Relaxed structures from a DFT study of MoF6 adsorbed on a free sheet of graphene

They can include metastable forms and reference structures, such as a clean host or a free molecule. Learned potentials proposed many of the starting structures, and made any amorphous part.

A slab (C50F6Mo), relaxed in r2SCAN+rVV10 with the first atom held:
57
Lattice="12.2736 0 0 -6.1368 10.6293 0 0 0 21" pbc="T T F"
C 0 0 5.001
C 2.454 0 5.012
C 4.909 0 5.03
C 7.365 0 5.03
C 9.82 0 5.013
C 0 1.417 5.006
C 2.454 1.417 5.015
C 4.909 1.417 5.03
C 7.365 1.417 5.031
C 9.819 1.417 5.015
C -1.227 2.125 5.013
C 1.227 2.125 5.013
C 3.681 2.125 5.026
C 6.137 2.126 5.033
C 8.592 2.125 5.026
C -1.227 3.542 5.024
C 1.227 3.542 5.024
C 3.682 3.543 5.031
C 6.137 3.543 5.034
C 8.592 3.543 5.031
C -2.455 4.251 5.03
C 0 4.251 5.028
C 2.455 4.251 5.031
C 4.909 4.252 5.034
C 7.364 4.252 5.034
C -2.455 5.669 5.033
C 0 5.668 5.034
C 2.455 5.669 5.034
C 4.91 5.669 5.032
C 7.364 5.669 5.031
C -3.682 6.378 5.031
C -1.227 6.377 5.035
C 1.227 6.377 5.035
C 3.682 6.378 5.031
C 6.137 6.378 5.027
C -3.683 7.795 5.025
C -1.228 7.795 5.035
C 1.228 7.795 5.035
C 3.683 7.795 5.025
C 6.137 7.795 5.016
C -4.91 8.504 5.013
C -2.455 8.504 5.028
C 0 8.503 5.035
C 2.455 8.504 5.029
C 4.91 8.504 5.014
C -4.91 9.921 5.006
C -2.455 9.921 5.024
C 0 9.921 5.033
C 2.456 9.921 5.025
C 4.91 9.921 5.006
F 1.311 0.688 7.876
F 10.985 0.715 7.877
F 6.124 9.075 7.858
Mo 6.14 10.569 8.961
F 0.02 1.442 10.021
F -4.83 9.785 9.994
F 4.819 9.815 9.995

A slab (C50F6Mo), relaxed in r2SCAN+rVV10 with the first atom held:
57
Lattice="12.2736 0 0 -6.1368 10.6293 0 0 0 21" pbc="T T F"
C 0 0 5.001
C 2.455 0 5
C 4.91 -0.001 4.992
C 7.365 0 4.985
C 9.82 0 4.984
C 0 1.417 4.986
C 2.455 1.417 4.993
C 4.91 1.417 4.989
C 7.366 1.417 4.981
C 9.82 1.417 4.975
C -1.227 2.125 4.973
C 1.227 2.125 4.985
C 3.682 2.125 4.99
C 6.138 2.125 4.984
C 8.593 2.125 4.973
C -1.227 3.542 4.97
C 1.228 3.542 4.978
C 3.682 3.542 4.987
C 6.138 3.542 4.984
C 8.593 3.542 4.973
C -2.454 4.25 4.972
C 0 4.25 4.974
C 2.454 4.25 4.984
C 4.91 4.251 4.987
C 7.365 4.251 4.981
C -2.454 5.667 4.98
C 0.001 5.667 4.98
C 2.455 5.668 4.986
C 4.91 5.668 4.99
C 7.365 5.668 4.987
C -3.681 6.377 4.988
C -1.227 6.376 4.983
C 1.228 6.377 4.985
C 3.682 6.377 4.99
C 6.137 6.377 4.993
C -3.682 7.794 4.996
C -1.227 7.794 4.989
C 1.228 7.794 4.987
C 3.683 7.794 4.992
C 6.137 7.794 4.999
C -4.909 8.503 5.002
C -2.454 8.503 4.995
C 0.001 8.503 4.988
C 2.455 8.503 4.989
C 4.91 8.504 4.997
C -4.91 9.921 5.004
C -2.454 9.92 4.997
C 0.001 9.92 4.989
C 2.456 9.92 4.986
C 4.91 9.921 4.994
F 11.034 0.612 7.835
F 0.084 2.852 7.84
F 9.757 2.878 7.839
Mo 11.049 2.111 8.93
F 0.08 1.337 9.969
F 9.73 1.363 9.969
F -1.21 3.623 9.976

A slab (C50F6Mo, net moment 0.4 μB), relaxed in r2SCAN+rVV10 with the first atom held:
57
Lattice="12.2736 0 0 -6.1368 10.6293 0 0 0 21" pbc="T T F"
C 0 0 5.001
C 2.454 0 5.013
C 4.909 0 5.031
C 7.365 0 5.031
C 9.82 0 5.013
C 0 1.417 5.006
C 2.454 1.417 5.015
C 4.909 1.417 5.032
C 7.365 1.417 5.032
C 9.82 1.417 5.015
C -1.227 2.125 5.013
C 1.227 2.125 5.013
C 3.681 2.125 5.027
C 6.137 2.126 5.034
C 8.592 2.125 5.027
C -1.227 3.542 5.025
C 1.227 3.542 5.025
C 3.682 3.543 5.032
C 6.137 3.543 5.035
C 8.592 3.543 5.032
C -2.455 4.251 5.031
C 0 4.251 5.029
C 2.454 4.251 5.031
C 4.909 4.252 5.034
C 7.364 4.252 5.034
C -2.455 5.669 5.034
C 0 5.669 5.035
C 2.455 5.669 5.034
C 4.91 5.669 5.032
C 7.364 5.669 5.032
C -3.682 6.378 5.031
C -1.228 6.378 5.036
C 1.227 6.378 5.036
C 3.682 6.378 5.031
C 6.137 6.379 5.027
C -3.683 7.795 5.025
C -1.228 7.795 5.036
C 1.228 7.795 5.036
C 3.683 7.795 5.025
C 6.137 7.795 5.015
C -4.91 8.504 5.013
C -2.455 8.504 5.029
C 0 8.504 5.036
C 2.455 8.504 5.029
C 4.91 8.504 5.013
C -4.91 9.921 5.006
C -2.456 9.921 5.025
C 0 9.921 5.035
C 2.456 9.921 5.025
C 4.91 9.921 5.006
F 1.315 0.742 7.862
F 10.969 0.753 7.862
F 6.132 9.107 7.853
Mo 6.139 10.616 8.942
F 0.009 1.508 9.977
F -4.817 9.842 9.966
F 4.813 9.855 9.967
